Relaxed structures: Pbcn MgNb2O6(010) on I41/a ZrGeO4(001)

1 cell of MgNb2O6(010) on 3 of ZrGeO4(001), with [001] along [100]; the film is strained by +3.2% and −2.9% in the plane and −0.2% along its normal. The learned potential PET-MAD placed the film on the substrate, for up to three pairs of terminations. DFT then relaxed up to 6 Å on each side of the interface, with the rest of the substrate held and the rest of the film rigid, and the same atoms of each slab alone.

The interface (21 Ge, 14 Mg, 28 Nb, 168 O and 21 Zr atoms), relaxed in r2SCAN+rVV10:
252
Lattice="4.8685 0 0 0 14.6057 0 0 0 50.4" pbc="T T F"
O 1.043 1.234 6.622
O 3.822 3.633 6.622
O 1.043 6.102 6.622
O 3.822 8.502 6.622
O 1.043 10.971 6.622
O 3.822 13.37 6.622
Ge 0 4.867 7.357
Ge 0 9.735 7.357
Ge 0 14.604 7.357
Zr 2.433 2.433 7.584
Zr 2.433 7.302 7.584
Zr 2.433 12.17 7.584
O 3.622 0.885 8.294
O 1.246 3.982 8.294
O 3.622 5.753 8.294
O 1.246 8.851 8.294
O 3.622 10.622 8.294
O 1.246 13.719 8.294
O 1.318 1.591 9.324
O 3.55 3.276 9.324
O 1.318 6.46 9.324
O 3.55 8.145 9.324
O 1.318 11.328 9.324
O 3.55 13.014 9.324
Ge 0 2.434 10.148
Zr 2.434 4.867 10.139
Ge 0 7.303 10.148
Zr 2.434 9.736 10.139
Ge 0 12.171 10.148
Zr 2.434 14.604 10.139
O 4.026 1.128 11
O 0.843 3.741 10.999
O 4.026 5.996 11
O 0.843 8.609 10.999
O 4.026 10.865 11
O 0.843 13.478 10.999
O 1.594 1.137 11.922
O 3.275 3.732 11.922
O 1.594 6.005 11.922
O 3.275 8.6 11.922
O 1.594 10.874 11.922
O 3.275 13.469 11.922
Zr 0 0 12.79
Ge 2.434 2.434 12.79
Zr 0 4.869 12.79
Ge 2.434 7.303 12.79
Zr 0 9.737 12.79
Ge 2.434 12.171 12.79
O 3.732 1.594 13.657
O 1.137 3.274 13.657
O 3.732 6.463 13.657
O 1.137 8.143 13.657
O 3.732 11.331 13.657
O 1.137 13.012 13.657
O 1.137 0.84 14.56
O 3.732 4.028 14.56
O 1.137 5.709 14.56
O 3.732 8.897 14.56
O 1.137 10.577 14.56
O 3.732 13.765 14.56
Ge 2.434 0 15.428
Zr 0 2.434 15.428
Ge 2.434 4.869 15.428
Zr 0 7.303 15.428
Ge 2.434 9.737 15.428
Zr 0 12.171 15.428
O 3.275 1.297 16.296
O 1.594 3.571 16.296
O 3.275 6.166 16.296
O 1.594 8.44 16.296
O 3.275 11.034 16.296
O 1.594 13.308 16.296
O 0.84 1.297 17.198
O 4.028 3.571 17.198
O 0.84 6.166 17.198
O 4.028 8.44 17.198
O 0.84 11.034 17.198
O 4.028 13.308 17.198
Ge 0 0 18.066
Zr 2.434 2.434 18.066
Ge 0 4.869 18.066
Zr 2.434 7.303 18.066
Ge 0 9.737 18.066
Zr 2.434 12.171 18.066
O 3.571 0.84 18.934
O 1.297 4.028 18.934
O 3.571 5.709 18.934
O 1.297 8.897 18.934
O 3.571 10.577 18.934
O 1.297 13.765 18.934
O 1.294 1.595 19.849
O 3.572 3.274 19.834
O 1.279 6.46 19.828
O 3.591 8.146 19.828
O 1.297 11.331 19.834
O 3.575 13.011 19.849
Zr 2.435 0 20.71
Ge 4.862 2.436 20.712
Zr 2.421 4.868 20.695
Ge 0 7.303 20.731
Zr 2.449 9.738 20.695
Ge 0.007 12.17 20.712
O 4.019 1.139 21.575
O 0.842 3.728 21.577
O 3.976 6.016 21.573
O 0.894 8.589 21.573
O 4.027 10.877 21.577
O 0.851 13.466 21.575
O 1.472 6.091 22.424
O 3.398 8.514 22.424
O 1.579 1.147 22.5
O 3.295 3.724 22.459
O 1.575 10.88 22.459
O 3.292 13.458 22.5
Ge 2.459 2.432 23.327
Ge 2.436 7.302 23.28
Ge 2.411 12.172 23.326
Zr 0.001 0 23.376
Zr 4.86 4.88 23.351
Zr 0.011 9.724 23.351
O 3.702 1.562 24.214
O 1.306 3.416 24.236
O 3.397 6.149 24.2
O 1.474 8.455 24.2
O 3.565 11.189 24.235
O 1.168 13.042 24.214
O 0.996 0.968 25.15
O 0.934 5.898 25.09
O 3.938 8.706 25.09
O 3.875 13.637 25.15
O 3.926 3.906 25.196
O 0.945 10.699 25.196
Nb 2.413 5.004 25.819
Nb 2.459 9.601 25.819
Nb 0.064 2.34 26.013
Nb 4.809 12.265 26.013
Mg 2.436 0 26.057
Mg 0.002 7.302 26.345
O 3.412 1.53 26.788
O 1.504 3.567 26.759
O 3.37 11.037 26.759
O 1.462 13.073 26.788
O 3.256 6.18 26.878
O 1.618 8.424 26.879
O 0.945 1.356 27.79
O 3.929 13.247 27.79
O 3.972 3.628 28.019
O 0.828 6.098 27.962
O 4.047 8.505 27.963
O 0.904 10.974 28.019
Nb 2.441 2.365 28.447
Mg 2.437 7.301 28.412
Nb 2.433 12.238 28.447
Mg 0.003 -0.001 29.146
Nb 4.867 4.957 29.098
Nb 0.009 9.646 29.098
O 3.233 1.153 29.529
O 1.563 3.713 29.531
O 3.311 10.889 29.531
O 1.64 13.45 29.528
O 3.293 5.894 29.629
O 1.581 8.707 29.63
O 0.791 1.153 30.822
O 0.846 5.884 30.781
O 4.027 8.717 30.781
O 4.081 13.449 30.82
O 4.019 3.715 30.863
O 0.855 10.885 30.864
Mg 2.437 -0.001 31.151
Nb 2.445 4.965 31.271
Nb 2.43 9.635 31.27
Nb 0.009 2.334 31.939
Nb 4.862 12.268 31.938
Mg 0.003 7.301 32.059
O 1.58 3.586 32.348
O 3.287 11.022 32.345
O 3.277 1.416 32.43
O 3.224 6.149 32.387
O 1.646 8.459 32.391
O 1.592 13.191 32.429
O 0.842 1.416 33.616
O 4.027 13.188 33.615
O 4.013 3.588 33.698
O 0.79 6.147 33.657
O 4.08 8.457 33.658
O 0.853 11.02 33.696
Mg 2.435 7.302 33.987
Nb 2.442 2.334 34.104
Nb 2.427 12.27 34.103
Nb 0.011 4.966 34.776
Nb 4.864 9.638 34.775
Mg 0.001 0 34.894
O 3.226 1.156 35.224
O 1.584 3.716 35.181
O 3.287 10.883 35.178
O 1.647 13.45 35.223
O 3.279 5.884 35.265
O 1.591 8.714 35.268
O 0.791 1.153 36.493
O 4.019 3.715 36.533
O 0.846 5.884 36.451
O 4.027 8.717 36.451
O 0.855 10.885 36.535
O 4.081 13.449 36.491
Mg 2.437 -0.001 36.822
Nb 2.445 4.965 36.941
Nb 2.43 9.635 36.941
Nb 0.009 2.334 37.61
Nb 4.862 12.268 37.609
Mg 0.003 7.301 37.729
O 1.58 3.586 38.018
O 3.287 11.022 38.016
O 3.277 1.416 38.101
O 3.224 6.149 38.058
O 1.646 8.459 38.062
O 1.592 13.191 38.1
O 0.896 1.385 39.253
O 3.972 3.627 39.303
O 0.779 6.168 39.309
O 4.088 8.44 39.306
O 0.894 10.982 39.304
O 3.974 13.221 39.251
Mg 2.433 7.306 39.645
Nb 2.435 2.364 39.794
Nb 2.433 12.244 39.794
Nb 4.781 5.018 40.393
Nb 0.085 9.59 40.392
Mg 0 0.001 40.524
O 1.446 3.686 40.843
O 3.421 10.916 40.843
O 3.497 1.432 40.948
O 3.224 5.934 40.931
O 1.642 8.673 40.932
O 1.381 13.183 40.945
O 1.06 1.049 42.02
O 3.813 13.554 42.023
O 3.873 3.808 42.056
O 0.81 5.9 42.097
O 4.056 8.703 42.096
O 0.994 10.8 42.059
Nb 2.363 4.938 42.648
Nb 2.503 9.665 42.648
Nb 0.006 2.338 42.798
Nb 4.856 12.262 42.808
Mg 2.43 14.6 42.923
Mg 4.865 7.301 43.182
O 1.33 3.546 43.599
O 3.535 11.053 43.606
O 3.285 6.045 43.715
O 1.583 8.554 43.713
O 3.723 1.395 43.789
O 1.144 13.206 43.795

The strained slab of Pbcn MgNb2O6(010) alone (14 Mg, 28 Nb and 84 O atoms), relaxed in r2SCAN+rVV10:
126
Lattice="4.8685 0 0 0 14.6057 0 0 0 32" pbc="T T F"
O 0.845 1.25 6.716
O 1.319 5.89 6.65
O 3.563 8.711 6.652
O 4.04 13.352 6.715
O 3.779 3.765 6.857
O 1.104 10.836 6.858
Mg 2.442 14.603 7.24
Mg 0.008 7.3 7.478
Nb 2.457 4.964 7.669
Nb 2.427 9.638 7.67
Nb 4.803 2.363 7.784
Nb 0.08 12.238 7.784
O 3.249 1.395 8.342
O 1.634 13.206 8.343
O 1.448 3.481 8.382
O 3.522 6.258 8.431
O 1.36 8.345 8.432
O 3.435 11.12 8.383
O 0.788 1.369 9.514
O 1.093 5.843 9.482
O 3.79 8.759 9.483
O 4.095 13.233 9.514
O 3.882 3.616 9.59
O 1.002 10.985 9.59
Mg 2.442 7.3 9.913
Nb 2.352 2.279 10.037
Nb 2.532 12.323 10.037
Nb 0.013 4.93 10.643
Nb 0.002 9.672 10.642
Mg 0.007 14.604 10.802
O 3.222 1.138 11.131
O 1.541 3.674 11.136
O 3.343 10.927 11.136
O 1.66 13.463 11.13
O 3.34 5.91 11.184
O 1.542 8.69 11.185
O 0.85 5.884 12.338
O 4.031 8.716 12.338
O 0.795 1.153 12.38
O 4.023 3.715 12.421
O 0.859 10.885 12.422
O 4.085 13.449 12.378
Mg 2.441 14.604 12.709
Nb 2.449 4.965 12.829
Nb 2.434 9.635 12.828
Nb 0.013 2.333 13.497
Nb 4.866 12.268 13.496
Mg 0.007 7.3 13.616
O 1.584 3.585 13.905
O 3.228 6.148 13.945
O 1.65 8.459 13.949
O 3.291 11.022 13.903
O 3.281 1.415 13.988
O 1.596 13.19 13.987
O 0.846 1.416 15.173
O 0.794 6.146 15.214
O 4.084 8.457 15.216
O 4.031 13.188 15.173
O 4.017 3.587 15.256
O 0.857 11.019 15.254
Mg 2.439 7.301 15.545
Nb 2.446 2.333 15.661
Nb 2.431 12.27 15.661
Nb 0.015 4.965 16.334
Nb 4.868 9.638 16.332
Mg 0.005 -0.001 16.451
O 1.588 3.715 16.738
O 3.291 10.883 16.736
O 3.23 1.155 16.782
O 3.283 5.883 16.822
O 1.595 8.713 16.826
O 1.651 13.449 16.78
O 0.85 5.884 18.009
O 4.031 8.716 18.009
O 4.085 13.449 18.049
O 0.795 1.153 18.051
O 4.023 3.715 18.091
O 0.859 10.885 18.093
Mg 2.441 14.604 18.379
Nb 2.449 4.965 18.499
Nb 2.434 9.635 18.499
Nb 0.013 2.333 19.167
Nb 4.866 12.268 19.166
Mg 0.007 7.3 19.287
O 1.584 3.585 19.576
O 3.228 6.148 19.615
O 1.65 8.459 19.619
O 3.291 11.022 19.573
O 3.281 1.415 19.659
O 1.596 13.19 19.657
O 0.9 1.384 20.81
O 3.978 13.221 20.809
O 3.976 3.626 20.861
O 0.783 6.167 20.866
O 4.091 8.44 20.863
O 0.898 10.981 20.862
Mg 2.437 7.305 21.203
Nb 2.439 2.364 21.352
Nb 2.438 12.244 21.352
Nb 0.088 9.589 21.949
Nb 4.785 5.017 21.951
Mg 0.004 0.001 22.082
O 1.45 3.685 22.401
O 3.425 10.916 22.401
O 3.501 1.431 22.506
O 3.228 5.934 22.489
O 1.646 8.672 22.49
O 1.385 13.183 22.503
O 1.064 1.048 23.578
O 3.877 3.807 23.613
O 0.998 10.8 23.617
O 3.817 13.553 23.58
O 0.814 5.899 23.655
O 4.059 8.702 23.653
Nb 2.367 4.937 24.206
Nb 2.507 9.665 24.206
Nb 0.01 2.337 24.356
Nb 4.859 12.262 24.366
Mg 2.434 14.599 24.481
Mg 0.001 7.301 24.739
O 1.334 3.545 25.157
O 3.539 11.052 25.164
O 3.727 1.394 25.347
O 3.289 6.044 25.273
O 1.587 8.554 25.271
O 1.148 13.206 25.353
